Relaxed surfaces of Ga2CdSiP4 (Pmn21)

Miller indices refer to the conventional cell with roughly a = 7.8 Å, b = 6.6 Å, c = 6.4 Å. A slab's termination, or an adsorbate's site, needn't be the most stable one. Unless it was free, the lattice is the bulk crystal's, which may come from another functional.

A (110) slab (6 Cd, 12 Ga, 24 P and 6 Si atoms), relaxed in r2SCAN+rVV10:
48
Lattice="6.3738 0 0 0 10.2342 0 0 0 28.6107" pbc="T T F"
P 0.522 2.437 7.112
P 4.004 10.022 7.52
Cd 2.94 2.052 7.578
Ga 6.136 0.458 8.024
P 0.794 5.839 8.325
Si 0.098 3.762 8.856
P 4.175 3.786 8.984
Ga 2.991 5.758 8.956
P 0.978 9.354 9.48
Si 3.24 9.508 9.532
Ga 0.054 7.259 10.049
P 4.06 7.469 10.019
P 0.854 3.052 10.856
Ga 3.223 2.878 10.975
P 3.868 0.616 11.255
Cd 0.04 0.677 11.313
P 0.682 6.631 12.275
Cd 3.218 6.593 12.28
Ga 0.046 4.369 12.617
P 4.052 4.233 12.717
Ga 3.222 10.193 13.44
P 0.857 10.084 13.563
Si 0.053 8.031 13.929
P 4.172 8.123 14.045
P 0.985 3.44 14.566
Si 3.24 3.532 14.682
P 4.044 1.478 15.048
Ga 0.036 1.369 15.171
P 0.865 7.329 15.894
Ga 3.233 7.193 15.994
P 3.869 4.932 16.336
Cd 0.032 4.969 16.331
Cd 3.227 0.651 17.297
P 0.681 0.712 17.356
Ga 0.036 8.684 17.636
P 4.041 8.51 17.755
P 0.873 4.093 18.591
Ga 3.24 4.304 18.562
Si 0.053 2.055 19.078
P 4.165 2.209 19.13
P 0.988 7.776 19.627
Ga 6.178 5.804 19.655
Si 3.285 7.8 19.755
P 3.981 5.724 20.286
Ga 2.949 0.87 20.586
Cd 6.127 9.51 21.032
P 0.817 1.54 21.09
P 3.708 9.125 21.499

A (010) slab (4 Cd, 8 Ga, 16 P and 4 Si atoms), relaxed in r2SCAN+rVV10:
32
Lattice="6.3738 0 0 0 7.7951 0 0 0 25.4697" pbc="T T F"
P 3.94 1.8 7.025
P 3.94 5.996 7.025
Ga 6.069 1.892 7.74
Ga 6.069 5.903 7.74
P 1.01 0 7.988
Si 3.306 0 8.168
Cd 3.277 3.898 8.302
P 0.713 3.898 8.462
Cd 0.036 0 10.443
P 3.863 0 10.383
Si 0.053 3.898 10.64
P 4.172 3.898 10.717
Ga 3.247 1.931 11.614
P 0.873 2.08 11.641
P 0.873 5.715 11.641
Ga 3.247 5.865 11.614
P 4.06 1.818 13.829
P 4.06 5.978 13.829
Ga 0.06 1.967 13.856
Ga 0.06 5.828 13.856
P 0.985 0 14.752
Si 3.24 0 14.83
Cd 3.223 3.898 15.027
P 0.676 3.898 15.087
P 3.9 0 17.008
Cd 0.091 0 17.168
Si 0.119 3.898 17.302
P 4.197 3.898 17.482
Ga 2.883 2.006 17.73
Ga 2.883 5.79 17.73
P 0.753 2.098 18.445
P 0.753 5.697 18.445

A (230) slab (12 Cd, 24 Ga, 48 P and 12 Si atoms), relaxed in r2SCAN+rVV10:
96
Lattice="6.3738 0 0 0 26.8845 0 0 0 25.9507" pbc="T T F"
P 4.002 7.128 7.083
P 0.832 2.827 7.158
P 0.529 9.817 7.189
P 4.195 0.594 7.337
Cd 2.948 9.355 7.577
Ga 6.127 7.712 7.707
Ga 3.059 2.552 7.763
Si 6.274 0.994 7.872
P 3.652 23.889 8.799
P 0.984 6.118 8.881
Si 3.246 6.244 8.964
P 0.802 12.936 9.035
P 4.016 17.198 9.042
Ga 0.049 3.987 9.121
P 4.061 4.136 9.066
P 0.57 19.868 9.132
P 0.911 26.419 9.11
Si 0.104 10.797 9.154
Ga 3.333 26.146 9.16
P 4.182 10.808 9.26
Cd 6.039 24.166 9.37
Cd 3.005 19.445 9.53
Ga 2.999 12.748 9.649
Ga 6.155 17.757 9.638
P 0.999 16.157 10.811
P 3.875 7.248 10.895
Si 3.26 16.324 10.93
Cd 0.046 7.302 10.992
Ga 3.235 9.538 11.048
P 0.864 9.709 10.971
Ga 0.068 13.988 11.018
P 4.073 14.223 11.025
Ga 3.254 23.081 10.952
P 4.055 0.447 11.109
Ga 0.044 0.586 11.107
Cd 3.236 2.846 11.133
P 0.698 2.879 11.138
Si 0.064 20.78 11.098
P 4.175 20.909 11.233
P 0.879 22.875 11.161
P 1.008 26.212 12.833
Ga 3.227 6.223 12.932
Cd 0.051 17.335 12.88
P 3.876 17.333 12.875
P 0.868 19.757 12.939
P 4.05 24.205 12.913
Si 3.272 26.292 12.932
Si 0.085 3.983 13.019
P 0.863 6.07 13.038
P 4.055 10.518 13.012
Ga 0.058 10.644 12.966
Ga 3.245 19.631 12.985
Ga 0.04 24.052 13.018
P 4.195 4.063 13.117
P 0.689 12.942 13.076
Cd 3.238 12.94 13.07
P 0.988 9.366 14.718
Cd 0.049 0.544 14.818
P 3.885 0.511 14.813
Ga 3.231 2.804 14.844
P 0.868 2.944 14.842
P 4.066 7.4 14.789
Si 3.251 9.495 14.853
P 0.886 16.052 14.926
Ga 3.255 16.287 14.932
Ga 0.048 20.737 14.903
Ga 0.067 7.193 14.999
Si 0.074 13.95 15.021
P 4.051 20.566 14.98
Cd 3.233 22.972 14.958
P 4.186 14.118 15.139
P 0.689 23.027 15.055
Ga 2.968 12.518 16.313
Ga 6.186 17.527 16.302
Cd 6.191 10.83 16.421
Cd 2.852 6.109 16.581
P 0.995 19.467 16.691
P 4.098 3.856 16.84
Ga 0.146 4.129 16.791
P 3.757 10.406 16.819
Si 3.291 19.477 16.796
Ga 3.236 26.288 16.83
P 0.829 13.076 16.909
P 3.989 17.339 16.915
P 0.874 26.139 16.884
Si 0.06 24.031 16.987
P 4.171 24.157 17.07
P 0.465 6.386 17.151
Si 3.087 2.396 18.078
Ga 6.246 0.839 18.188
Ga 2.94 22.563 18.244
Cd 6.135 20.919 18.374
P 1.008 2.796 18.614
P 4.018 0.564 18.793
P 3.716 20.458 18.762
P 0.815 23.147 18.868

A (120) slab (8 Cd, 16 Ga, 32 P and 8 Si atoms), relaxed in r2SCAN+rVV10:
64
Lattice="6.3738 0 0 0 16.942 0 0 0 27.5973" pbc="T T F"
P 4.005 0.658 7.097
P 0.528 3.321 7.458
Ga 6.121 1.169 7.769
Cd 2.942 2.796 7.805
P 3.964 14.297 8.473
P 1.021 16.354 8.645
Si 3.311 16.39 8.832
Ga 6.088 14.532 9.178
Si 0.104 4.076 9.511
P 4.182 4.077 9.638
P 0.803 6.216 9.643
P 3.963 10.472 10.098
Ga 2.999 5.957 10.232
Cd 3.285 12.906 10.476
P 0.726 12.979 10.645
Ga 6.1 10.849 10.733
P 3.881 0.335 10.864
Cd 0.061 0.392 10.909
P 0.869 2.788 11.198
Ga 3.242 2.584 11.25
Ga 0.054 7.05 11.715
P 4.061 7.297 11.759
P 0.995 9.23 11.781
Si 3.258 9.403 11.9
Si 0.064 13.834 12.648
P 4.181 13.854 12.692
P 0.885 15.9 12.841
Ga 3.259 16.014 12.764
P 4.068 3.392 13.307
Ga 0.071 3.518 13.279
P 0.681 5.787 13.644
Cd 3.225 5.784 13.635
Cd 0.038 10.167 13.962
P 3.868 10.164 13.953
Ga 3.258 12.433 14.319
P 0.881 12.559 14.29
P 4.072 0.051 14.757
Ga 0.072 16.879 14.833
P 0.994 2.097 14.905
Si 3.251 2.117 14.949
Si 0.071 6.548 15.698
P 4.182 6.721 15.816
P 0.874 8.654 15.838
Ga 3.241 8.901 15.882
Ga 0.056 13.367 16.347
P 4.056 13.163 16.399
P 0.694 15.616 16.733
Cd 3.248 15.559 16.689
Ga 2.913 5.102 16.864
P 3.913 2.972 16.953
Cd 0.098 3.045 17.121
Ga 6.186 9.994 17.365
P 0.776 5.479 17.499
P 3.989 9.735 17.954
P 0.995 11.874 17.959
Si 3.291 11.875 18.086
Ga 2.901 1.419 18.419
Si 0.124 16.503 18.766
P 4.208 16.539 18.952
P 0.777 1.654 19.124
Cd 6.129 13.155 19.792
Ga 2.934 14.782 19.829
P 3.715 12.63 20.139
P 0.818 15.293 20.5
